Relaxed structures: Ba2CN2Br2

Films of Ba2CN2Br2 with (010) faces were cut to different thicknesses. Each has the bulk's composition, and bare surfaces. Indices refer to the conventional cell of the ordered crystal (C2/m). The in-plane lattice was held at the bulk's, and all atoms relaxed.

Ba2CN2Br2 (C2/m), relaxed in r2SCAN+SOC:
{"group": "C2/m", "cell": {"a": 10.369, "b": 4.681, "c": 7.785, "beta": 96.32}, "sites": [["Ba", "4i", 0.1764, 0.5, 0.7856], ["Br", "4i", 0.1339, 0.5, 0.3478], ["C", "2a", 0, 0, 0], ["N", "4i", 0.1104, 0, 0.9551]]}

The (010) surface of Ba2CN2Br2 (C2/m), 4.6 Å film, relaxed in HSE06:
14
Lattice="7.9008 0.0308 0 -1.1626 10.2388 0 0 0 15.3068" pbc="T T F"
Br 2.682 1.438 6.151
Br 4.056 8.832 6.151
C -0.581 5.119 6.643
N 7.454 3.932 6.668
N -0.715 6.337 6.668
Ba 5.884 1.848 6.893
Ba 0.854 8.421 6.893
Ba 1.435 3.302 8.414
Ba 5.303 6.968 8.414
N -0.134 1.218 8.639
N 6.872 9.052 8.639
C 0 0 8.664
Br 4.637 3.713 9.156
Br 2.101 6.557 9.156

The (010) surface of Ba2CN2Br2 (C2/m), 4.6 Å film, relaxed in PBEsol:
14
Lattice="7.6676 -0.0001 0 -1.1685 10.1985 0 0 0 15.3068" pbc="T T F"
Br 2.546 1.402 6.192
Br 3.953 8.796 6.192
N -0.418 3.875 6.646
C -0.584 5.099 6.624
N 6.917 6.324 6.646
Ba 5.702 1.805 6.867
Ba 0.797 8.393 6.867
Ba 1.382 3.294 8.44
Ba 5.118 6.904 8.44
C 0 0 8.682
N 7.501 1.224 8.661
N -1.002 8.974 8.661
Br 4.538 3.697 9.115
Br 1.962 6.502 9.115

The (010) surface of Ba2CN2Br2 (C2/m), 4.6 Å film, relaxed in r2SCAN:
14
Lattice="7.7843 0.0166 0 -1.164 10.3044 0 0 0 15.3068" pbc="T T F"
Br 2.589 1.437 6.162
Br 4.032 8.884 6.162
C -0.582 5.152 6.634
N -0.424 3.933 6.655
N 7.045 6.388 6.655
Ba 5.804 1.84 6.842
Ba 0.816 8.481 6.842
Ba 1.398 3.329 8.465
Ba 5.222 6.992 8.465
C 0 0 8.672
N 7.627 1.236 8.652
N -1.006 9.085 8.652
Br 4.614 3.732 9.145
Br 2.007 6.589 9.145

The (010) surface of Ba2CN2Br2 (C2/m), 4.6 Å film, relaxed in r2SCAN+SOC:
14
Lattice="7.7837 0.0163 0 -1.1643 10.3043 0 0 0 15.3068" pbc="T T F"
Br 2.588 1.437 6.162
Br 4.031 8.884 6.162
C -0.582 5.152 6.634
N -0.425 3.932 6.655
N 7.044 6.388 6.655
Ba 5.803 1.84 6.843
Ba 0.816 8.481 6.843
Ba 1.398 3.329 8.464
Ba 5.221 6.992 8.464
C 0 0 8.672
N 7.626 1.236 8.652
N -1.007 9.085 8.652
Br 4.613 3.732 9.145
Br 2.006 6.589 9.145

The (010) surface of Ba2CN2Br2 (C2/m), 6.9 Å film, relaxed in HSE06:
21
Lattice="7.9008 0.0308 0 -1.1626 10.2388 0 0 0 17.6136" pbc="T T F"
Br 2.477 1.38 6.204
Br 4.262 8.89 6.204
Ba 5.815 1.869 6.61
Ba 0.923 8.401 6.61
C -0.581 5.119 6.739
N 7.387 3.926 6.763
N -0.649 6.344 6.763
C 0 0 8.807
N 7.261 1.078 8.807
Ba 1.173 3.263 8.807
Br 4.429 3.687 8.807
Br 2.309 6.583 8.807
Ba 5.565 7.006 8.807
N -0.523 9.191 8.807
N 7.387 3.926 10.851
C -0.581 5.119 10.875
N -0.649 6.344 10.851
Ba 5.815 1.869 11.004
Ba 0.923 8.401 11.004
Br 2.477 1.38 11.41
Br 4.262 8.89 11.41

The (010) surface of Ba2CN2Br2 (C2/m), 6.9 Å film, relaxed in PBEsol:
21
Lattice="7.6676 -0.0001 0 -1.1685 10.1985 0 0 0 17.6136" pbc="T T F"
Br 2.365 1.366 6.272
Br 4.135 8.833 6.272
Ba 5.627 1.822 6.624
Ba 0.873 8.376 6.624
C -0.584 5.099 6.732
N 7.171 3.866 6.752
N -0.672 6.332 6.752
C 0 0 8.807
N 7.029 1.06 8.807
Ba 1.137 3.262 8.807
Br 4.328 3.675 8.807
Br 2.172 6.524 8.807
Ba 5.362 6.937 8.807
N -0.53 9.138 8.807
N 7.171 3.866 10.861
C -0.584 5.099 10.882
N -0.672 6.332 10.861
Ba 5.627 1.822 10.989
Ba 0.873 8.376 10.989
Br 2.365 1.366 11.342
Br 4.135 8.833 11.342

The (010) surface of Ba2CN2Br2 (C2/m), 6.9 Å film, relaxed in r2SCAN:
21
Lattice="7.7843 0.0166 0 -1.164 10.3044 0 0 0 17.6136" pbc="T T F"
Br 2.397 1.385 6.221
Br 4.223 8.936 6.221
Ba 5.743 1.861 6.589
Ba 0.877 8.46 6.589
N 7.289 3.941 6.735
C -0.582 5.152 6.716
N -0.669 6.38 6.735
C 0 0 8.807
N 7.154 1.075 8.807
Ba 1.166 3.302 8.807
Br 4.404 3.713 8.807
Br 2.217 6.608 8.807
Ba 5.454 7.019 8.807
N -0.533 9.246 8.807
N 7.289 3.941 10.879
C -0.582 5.152 10.898
N -0.669 6.38 10.879
Ba 5.743 1.861 11.025
Ba 0.877 8.46 11.025
Br 2.397 1.385 11.393
Br 4.223 8.936 11.393

The (010) surface of Ba2CN2Br2 (C2/m), 6.9 Å film, relaxed in r2SCAN+SOC:
21
Lattice="7.7837 0.0163 0 -1.1643 10.3043 0 0 0 17.6136" pbc="T T F"
Br 2.396 1.383 6.221
Br 4.223 8.937 6.221
Ba 5.744 1.861 6.589
Ba 0.875 8.459 6.589
N 7.29 3.941 6.735
C -0.582 5.152 6.716
N -0.671 6.379 6.735
C 0 0 8.807
N 7.154 1.075 8.807
Ba 1.166 3.302 8.807
Br 4.403 3.712 8.807
Br 2.216 6.608 8.807
Ba 5.453 7.018 8.807
N -0.535 9.245 8.807
N 7.29 3.941 10.878
C -0.582 5.152 10.897
N -0.671 6.379 10.878
Ba 5.744 1.861 11.025
Ba 0.875 8.459 11.025
Br 2.396 1.383 11.393
Br 4.223 8.937 11.393

The (010) surface of Ba2CN2Br2 (C2/m), 9.2 Å film, relaxed in HSE06:
28
Lattice="7.9008 0.0308 0 -1.1626 10.2388 0 0 0 19.9205" pbc="T T F"
Br 2.539 1.398 6.203
Br 4.199 8.871 6.203
Ba 5.819 1.862 6.73
N 7.405 3.927 6.689
C -0.581 5.119 6.664
N -0.667 6.342 6.689
Ba 0.919 8.408 6.73
Ba 1.273 3.281 8.637
Ba 5.466 6.988 8.637
C 0 0 8.84
N 7.366 1.137 8.84
N -0.628 9.133 8.84
Br 4.601 3.783 8.932
Br 2.137 6.486 8.932
Br 2.718 1.367 10.988
Br 4.02 8.903 10.988
N -0.047 4.014 11.081
C -0.581 5.119 11.081
N 6.785 6.256 11.081
Ba 6.047 1.869 11.284
Ba 0.691 8.401 11.284
N -0.086 1.223 13.232
Ba 1.501 3.289 13.19
Ba 5.238 6.981 13.19
N 6.824 9.047 13.232
C 0 0 13.257
Br 4.78 3.752 13.718
Br 1.958 6.518 13.718

The (010) surface of Ba2CN2Br2 (C2/m), 9.2 Å film, relaxed in PBEsol:
28
Lattice="7.6676 -0.0001 0 -1.1685 10.1985 0 0 0 19.9205" pbc="T T F"
Br 2.415 1.374 6.265
Br 4.085 8.825 6.265
N 7.182 3.867 6.69
C -0.584 5.099 6.668
N -0.683 6.332 6.69
Ba 5.628 1.816 6.751
Ba 0.871 8.383 6.751
Ba 1.23 3.28 8.658
Ba 5.269 6.919 8.658
C 0 0 8.855
N 7.13 1.115 8.856
N -0.631 9.083 8.856
Br 4.479 3.749 8.951
Br 2.02 6.449 8.951
Br 2.604 1.35 10.969
Br 3.895 8.848 10.969
N -0.047 3.984 11.065
C -0.584 5.099 11.066
N 6.546 6.215 11.065
Ba 5.853 1.819 11.262
Ba 0.646 8.379 11.262
N -0.099 1.233 13.231
Ba 1.455 3.284 13.169
Ba 5.044 6.915 13.169
N 6.598 8.966 13.231
C 0 0 13.252
Br 4.669 3.725 13.655
Br 1.83 6.473 13.655

The (010) surface of Ba2CN2Br2 (C2/m), 9.2 Å film, relaxed in r2SCAN:
28
Lattice="7.7843 0.0166 0 -1.164 10.3044 0 0 0 19.9205" pbc="T T F"
Br 2.452 1.398 6.209
Br 4.169 8.923 6.209
C -0.582 5.152 6.635
Ba 5.74 1.854 6.694
N 7.3 3.942 6.656
N -0.68 6.379 6.656
Ba 0.88 8.467 6.694
Ba 1.25 3.321 8.647
Ba 5.37 7 8.647
C 0 0 8.831
N 7.252 1.128 8.832
N -0.632 9.193 8.832
Br 4.56 3.794 8.93
Br 2.061 6.527 8.93
Br 2.643 1.375 10.99
Br 3.978 8.946 10.99
N -0.05 4.04 11.089
C -0.582 5.152 11.089
N 6.67 6.281 11.089
Ba 5.952 1.848 11.274
Ba 0.668 8.473 11.274
Ba 1.462 3.315 13.227
Ba 5.158 7.006 13.227
C 0 0 13.285
N -0.098 1.227 13.265
N 6.718 9.094 13.265
Br 4.751 3.771 13.712
Br 1.87 6.55 13.712

The (010) surface of Ba2CN2Br2 (C2/m), 9.2 Å film, relaxed in r2SCAN+SOC:
28
Lattice="7.7837 0.0163 0 -1.1643 10.3043 0 0 0 19.9205" pbc="T T F"
Br 2.451 1.397 6.208
Br 4.168 8.924 6.208
C -0.582 5.152 6.635
Ba 5.741 1.853 6.694
N 7.3 3.942 6.656
N -0.681 6.379 6.656
Ba 0.879 8.467 6.694
Ba 1.25 3.32 8.646
Ba 5.369 7.001 8.646
C 0 0 8.831
N 7.251 1.128 8.832
N -0.632 9.193 8.832
Br 4.559 3.794 8.93
Br 2.06 6.527 8.93
Br 2.642 1.374 10.99
Br 3.977 8.946 10.99
N -0.05 4.04 11.088
C -0.582 5.152 11.089
N 6.669 6.28 11.088
Ba 5.951 1.848 11.274
Ba 0.668 8.472 11.274
Ba 1.461 3.315 13.226
Ba 5.158 7.006 13.226
C 0 0 13.285
N -0.099 1.227 13.265
N 6.718 9.094 13.265
Br 4.751 3.771 13.713
Br 1.869 6.549 13.713

The (010) surface of Ba2CN2Br2 (C2/m), 11.5 Å film, relaxed in HSE06:
35
Lattice="7.9008 0.0308 0 -1.1626 10.2388 0 0 0 22.2273" pbc="T T F"
Br 2.525 1.399 6.199
Br 4.214 8.87 6.199
Ba 5.835 1.868 6.637
Ba 0.904 8.401 6.637
N 7.421 3.928 6.711
C -0.581 5.119 6.686
N -0.683 6.341 6.711
Ba 1.254 3.288 8.704
Ba 5.485 6.982 8.704
C 0 0 8.762
N 7.346 1.126 8.763
Br 4.555 3.745 8.849
Br 2.184 6.525 8.849
N -0.608 9.144 8.763
Br 2.543 1.357 11.114
Ba 5.977 1.855 11.114
N -0.139 3.972 11.114
C -0.581 5.119 11.114
N 6.877 6.297 11.114
Ba 0.761 8.414 11.114
Br 4.195 8.913 11.114
Br 4.555 3.745 13.378
Br 2.184 6.525 13.378
C 0 0 13.465
N 7.346 1.126 13.464
Ba 1.254 3.288 13.523
Ba 5.485 6.982 13.523
N -0.608 9.144 13.464
N 7.421 3.928 15.516
C -0.581 5.119 15.541
N -0.683 6.341 15.516
Ba 5.835 1.868 15.59
Ba 0.904 8.401 15.59
Br 2.525 1.399 16.028
Br 4.214 8.87 16.028

The (010) surface of Ba2CN2Br2 (C2/m), 11.5 Å film, relaxed in PBEsol:
35
Lattice="7.6676 -0.0001 0 -1.1685 10.1985 0 0 0 22.2273" pbc="T T F"
Br 2.405 1.377 6.283
Br 4.094 8.822 6.283
Ba 5.645 1.824 6.67
N 7.205 3.869 6.724
C -0.584 5.099 6.703
N -0.705 6.33 6.724
Ba 0.854 8.374 6.67
Ba 1.208 3.282 8.737
Ba 5.291 6.916 8.737
C 0 0 8.789
N 7.108 1.104 8.79
N -0.609 9.095 8.79
Br 4.438 3.721 8.875
Br 2.061 6.478 8.875
Br 2.443 1.349 11.114
Ba 5.77 1.806 11.114
N -0.14 3.942 11.114
C -0.584 5.099 11.114
N 6.64 6.257 11.114
Ba 0.729 8.393 11.114
Br 4.056 8.85 11.114
C 0 0 13.439
N 7.108 1.104 13.438
Br 4.438 3.721 13.352
Br 2.061 6.478 13.352
N -0.609 9.095 13.438
Ba 1.208 3.282 13.49
Ba 5.291 6.916 13.49
N 7.205 3.869 15.504
C -0.584 5.099 15.524
N -0.705 6.33 15.504
Ba 5.645 1.824 15.557
Ba 0.854 8.374 15.557
Br 2.405 1.377 15.944
Br 4.094 8.822 15.944

The (010) surface of Ba2CN2Br2 (C2/m), 11.5 Å film, relaxed in r2SCAN:
35
Lattice="7.7843 0.0166 0 -1.164 10.3044 0 0 0 22.2273" pbc="T T F"
Br 2.442 1.399 6.203
Br 4.179 8.922 6.203
Ba 5.757 1.863 6.601
Ba 0.864 8.458 6.601
N 7.321 3.944 6.672
C -0.582 5.152 6.652
N -0.701 6.377 6.672
Ba 1.233 3.324 8.705
Ba 5.388 6.997 8.705
C 0 0 8.75
N 7.232 1.118 8.751
Br 4.518 3.762 8.847
Br 2.102 6.559 8.847
N -0.612 9.203 8.751
Br 2.478 1.366 11.114
Ba 5.885 1.836 11.114
N -0.137 4.001 11.114
C -0.582 5.152 11.114
N 6.757 6.32 11.114
Ba 0.735 8.485 11.114
Br 4.142 8.955 11.114
Br 4.518 3.762 13.381
Br 2.102 6.559 13.381
C 0 0 13.477
N 7.232 1.118 13.476
Ba 1.233 3.324 13.523
Ba 5.388 6.997 13.523
N -0.612 9.203 13.476
Ba 5.757 1.863 15.626
N 7.321 3.944 15.556
C -0.582 5.152 15.575
N -0.701 6.377 15.556
Ba 0.864 8.458 15.626
Br 2.442 1.399 16.024
Br 4.179 8.922 16.024

The (010) surface of Ba2CN2Br2 (C2/m), 11.5 Å film, relaxed in r2SCAN+SOC:
35
Lattice="7.7837 0.0163 0 -1.1643 10.3043 0 0 0 22.2273" pbc="T T F"
Br 2.441 1.398 6.203
Br 4.179 8.922 6.203
Ba 5.757 1.862 6.601
Ba 0.862 8.458 6.601
N 7.321 3.944 6.672
C -0.582 5.152 6.653
N -0.702 6.377 6.672
Ba 1.233 3.324 8.705
Ba 5.387 6.997 8.705
C 0 0 8.75
N 7.232 1.118 8.751
Br 4.518 3.762 8.847
Br 2.101 6.558 8.847
N -0.612 9.203 8.751
Br 2.478 1.365 11.114
Ba 5.885 1.836 11.114
N -0.136 4.001 11.114
C -0.582 5.152 11.114
N 6.756 6.319 11.114
Ba 0.735 8.484 11.114
Br 4.141 8.955 11.114
Br 4.518 3.762 13.381
Br 2.101 6.558 13.381
C 0 0 13.477
N 7.232 1.118 13.476
Ba 1.233 3.324 13.522
Ba 5.387 6.997 13.522
N -0.612 9.203 13.476
Ba 5.757 1.862 15.626
N 7.321 3.944 15.555
C -0.582 5.152 15.575
N -0.702 6.377 15.555
Ba 0.862 8.458 15.626
Br 2.441 1.398 16.024
Br 4.179 8.922 16.024
